Relaxed crystal structures

CuNiMnO4 (Imma), relaxed in r2SCAN:
{"group": "Imma", "cell": {"a": 5.778, "b": 5.714, "c": 8.403}, "sites": [["Mn", "4a", 0, 0, 0], ["Ni", "4d", 0.25, 0.25, 0.75], ["Cu", "4e", 0, 0.25, 0.3637], ["O", "8h", 0, 0.9799, 0.2269], ["O", "8i", 0.2215, 0.25, 0.9963]]}

CuZnMnO4 (Imma), relaxed in r2SCAN:
{"group": "Imma", "cell": {"a": 5.618, "b": 5.71, "c": 8.927}, "sites": [["Mn", "4a", 0, 0, 0], ["Cu", "4d", 0.25, 0.25, 0.75], ["Zn", "4e", 0, 0.25, 0.35], ["O", "8h", 0, 0.9793, 0.2133], ["O", "8i", 0.2254, 0.25, 0.0118]]}

Cu2MnO4 (P21212), relaxed in r2SCAN:
{"group": "P2_12_12", "cell": {"a": 4.963, "b": 9.521, "c": 2.904}, "sites": [["Cu", "4c", 0.0111, 0.2885, 0.4343], ["Mn", "2a", 0, 0, 0.0707], ["O", "4c", 0.1922, 0.0842, 0.5649], ["O", "4c", 0.2297, 0.8403, 0.0969]]}

Cu2MnO4 (Pmmn), relaxed in r2SCAN:
{"group": "Pmmn", "origin": 2, "cell": {"a": 6.28, "b": 8.015, "c": 2.938}, "sites": [["Mn", "2a", 0.25, 0.25, 0.4203], ["Cu", "4c", 0, 0, 0], ["O", "4e", 0.25, 0.0178, 0.3768], ["O", "4f", 0.0503, 0.25, 0.9198]]}

CuMnO3 (Imm2), relaxed in r2SCAN:
{"group": "Imm2", "cell": {"a": 7.207, "b": 7.132, "c": 7.16}, "sites": [["Cu", "2a", 0, 0, 0.09], ["Cu", "2a", 0, 0, 0.5094], ["Cu", "2b", 0, 0.5, 0.0114], ["Cu", "2b", 0, 0.5, 0.5085], ["Mn", "8e", 0.2571, 0.2531, 0.2626], ["O", "4d", 0, 0.1774, 0.3039], ["O", "4d", 0, 0.1849, 0.6994], ["O", "4c", 0.3068, 0, 0.1929], ["O", "4c", 0.3076, 0, 0.8233], ["O", "8e", 0.1812, 0.3009, 0.0085]]}

CuCoMnO4 (Imma), relaxed in r2SCAN:
{"group": "Imma", "cell": {"a": 5.749, "b": 5.789, "c": 8.084}, "sites": [["Mn", "4a", 0, 0, 0], ["Co", "4d", 0.25, 0.25, 0.75], ["Cu", "4e", 0, 0.25, 0.3712], ["O", "8h", 0, 0.9692, 0.2358], ["O", "8i", 0.2225, 0.25, 0.988]]}
